Relaxed crystal structures

Mn6Fe2Co (P21/m), relaxed in r2SCAN:
{"group": "P2_1/m", "cell": {"a": 8.142, "b": 3.723, "c": 7.962, "beta": 103.99}, "sites": [["Mn", "2e", 0.0881, 0.25, 0.2688], ["Mn", "2e", 0.0916, 0.25, 0.6096], ["Mn", "2e", 0.0822, 0.25, 0.9458], ["Mn", "2e", 0.2539, -0.25, 0.5003], ["Mn", "2e", 0.413, 0.25, 0.3848], ["Mn", "2e", 0.5949, -0.25, -0.0566], ["Fe", "2e", 0.4223, 0.25, 0.7291], ["Fe", "2e", 0.7456, 0.25, 0.1667], ["Co", "2e", 0.7509, 0.25, 0.8253]]}

Mn4Co4GeSi3 (Pm), relaxed in r2SCAN:
{"group": "Pm", "cell": {"a": 5.806, "b": 3.731, "c": 6.787, "beta": 90.29}, "sites": [["Mn", "1a", 0, 0, 0], ["Mn", "1a", 0.4964, 0, 0.1201], ["Mn", "1b", 0.0368, 0.5, 0.6183], ["Mn", "1b", 0.525, 0.5, 0.4907], ["Co", "1a", 0.3425, 0, 0.75], ["Co", "1a", 0.8521, 0, 0.359], ["Co", "1b", 0.1729, 0.5, 0.2491], ["Co", "1b", 0.6667, 0.5, 0.8723], ["Ge", "1a", 0.7401, 0, 0.6865], ["Si", "1a", 0.2355, 0, 0.4264], ["Si", "1b", 0.2869, 0.5, 0.9307], ["Si", "1b", 0.7882, 0.5, 0.1854]]}

Mn3Co2RhAs3 (Amm2), relaxed in r2SCAN:
{"group": "Amm2", "cell": {"a": 3.645, "b": 10.77, "c": 6.345}, "sites": [["Mn", "2a", 0, 0, 0], ["Mn", "4d", 0, 0.2023, 0.3784], ["Co", "4e", 0.5, 0.1296, 0.7181], ["Rh", "2b", 0.5, 0, 0.3315], ["As", "2a", 0, 0, 0.6096], ["As", "4e", 0.5, 0.1713, 0.0775]]}
